Relaxed crystal structures

Pb(N3)Br (Pnma), relaxed in r2SCAN+rVV10:
{"group": "Pnma", "cell": {"a": 7.879, "b": 4.251, "c": 10.997}, "sites": [["Pb", "4c", 0.2312, 0.25, 0.0726], ["N", "4c", -0.0008, 0.25, 0.8946], ["N", "4c", 0.0684, 0.25, 0.7985], ["N", "4c", 0.1385, 0.25, 0.7061], ["Br", "4c", 0.1489, 0.25, 0.3962]]}

Mg(N3)2 (P-3m1), relaxed in r2SCAN+rVV10:
{"group": "P-3m1", "cell": {"a": 3.279, "c": 9.65}, "sites": [["Mg", "1a", 0, 0, 0], ["N", "2d", "1/3", "2/3", 0.1152], ["N", "2d", "1/3", "2/3", 0.2433], ["N", "2d", "1/3", "2/3", 0.3605]]}

Mg(N3)2 (C2/m), relaxed in r2SCAN+rVV10:
{"group": "C2/m", "cell": {"a": 5.64, "b": 3.288, "c": 9.524, "beta": 85.5}, "sites": [["Mg", "2a", 0, 0, 0], ["N", "4i", 0.3268, 0, 0.1177], ["N", "4i", 0.2591, 0, 0.2443], ["N", "4i", 0.1909, 0, 0.3592]]}

Be(N3)2 (P42/m), relaxed in r2SCAN+rVV10:
{"group": "P4_2/m", "cell": {"a": 6.164, "c": 4.781}, "sites": [["Be", "2e", 0, 0, 0.25], ["N", "4j", 0.1424, 0.1378, 0], ["N", "4j", 0.3308, 0.196, 0], ["N", "4j", 0.5049, 0.253, 0]]}

Be(N3)2 (P-4m2), relaxed in r2SCAN+rVV10:
{"group": "P-4m2", "cell": {"a": 3.005, "c": 8.988}, "sites": [["Be", "1a", 0, 0, 0], ["N", "2g", 0, 0.5, 0.1003], ["N", "2g", 0, 0.5, 0.2376], ["N", "2g", 0, 0.5, 0.3633]]}

Be(N3)Cl (Pmma), relaxed in r2SCAN+rVV10:
{"group": "Pmma", "cell": {"a": 8.628, "b": 3.288, "c": 4.962}, "sites": [["Be", "2e", 0.25, 0, 0.3518], ["Cl", "2f", 0.25, 0.5, 0.6072], ["N", "2a", 0, 0, 0], ["N", "4i", 0.0901, 0, 0.172]]}

Be(N3)Br (P2/c), relaxed in r2SCAN+rVV10:
{"group": "P2/c", "cell": {"a": 3.478, "b": 5.183, "c": 9.202, "beta": 100.96}, "sites": [["Be", "2e", 0, 0.2872, 0.25], ["N", "2a", 0, 0, 0], ["N", "4g", 0.0825, 0.1112, 0.4014], ["Br", "2f", 0.5, 0.5558, 0.25]]}

Al(N3)Cl2 (C2/m), relaxed in r2SCAN+rVV10:
{"group": "I2/m", "cell": {"a": 3.376, "b": 9.898, "c": 6.001, "beta": 98.81}, "sites": [["Al", "2a", 0, 0, 0], ["Cl", "4h", 0.5, 0.1633, 0], ["N", "2c", 0, 0, 0.5], ["N", "4i", 0.1033, 0, 0.3248]]}

Be(N3)Cl (C2/m), relaxed in r2SCAN+rVV10:
{"group": "C2/m", "cell": {"a": 6.162, "b": 8.912, "c": 5.882, "beta": 104.38}, "sites": [["Be", "4i", 0.1381, 0, 0.2175], ["Cl", "4i", 0.208, 0, -0.1074], ["N", "4f", 0.25, 0.25, 0.5], ["N", "8j", 0.2323, 0.154, 0.3646]]}

Be(N3)Cl (Pnna), relaxed in r2SCAN+rVV10:
{"group": "Pnna", "cell": {"a": 8.297, "b": 4.92, "c": 8.718}, "sites": [["Be", "4d", 0.1076, 0.25, 0.25], ["Cl", "4c", 0.25, 0, 0.3843], ["N", "4a", 0, 0, 0], ["N", "8e", -0.0016, 0.073, 0.1264]]}

Be(N3)Br (P21/c), relaxed in r2SCAN+rVV10:
{"group": "P2_1/c", "cell": {"a": 3.479, "b": 10.319, "c": 9.148, "beta": 101.53}, "sites": [["Be", "4e", -0.0064, 0.1079, 0.2428], ["N", "4e", 0.0025, 0.2282, 0.5097], ["N", "4e", 0.0778, 0.7191, 0.3889], ["N", "4e", 0.0861, 0.1706, 0.4121], ["Br", "4e", 0.479, 0.5248, 0.7164]]}

Be(N3)Br (P21/c), relaxed in r2SCAN:
{"group": "P2_1/c", "cell": {"a": 3.507, "b": 10.659, "c": 9.405, "beta": 101.47}, "sites": [["Be", "4e", -0.0065, 0.1194, 0.2446], ["N", "4e", -0.0008, 0.2377, 0.5043], ["N", "4e", 0.078, 0.7188, 0.3924], ["N", "4e", 0.0791, 0.1915, 0.4028], ["Br", "4e", 0.4857, 0.5101, 0.7299]]}

Be(N3)Br (C2/m), relaxed in r2SCAN+rVV10:
{"group": "C2/m", "cell": {"a": 6.827, "b": 9.147, "c": 6.17, "beta": 112.46}, "sites": [["Be", "4i", 0.1509, 0, 0.2359], ["Br", "4i", 0.2033, 0, -0.1], ["N", "4f", 0.25, 0.25, 0.5], ["N", "8j", 0.2473, 0.1498, 0.3848]]}

Be(N3)Br (C2/c), relaxed in r2SCAN+rVV10:
{"group": "C2/c", "cell": {"a": 3.47, "b": 11.28, "c": 8.819, "beta": 103.18}, "sites": [["Be", "4e", 0, 0.1424, 0.25], ["N", "4a", 0, 0, 0], ["N", "8f", 0.096, 0.0606, 0.4094], ["Br", "4e", 0, 0.7653, 0.25]]}
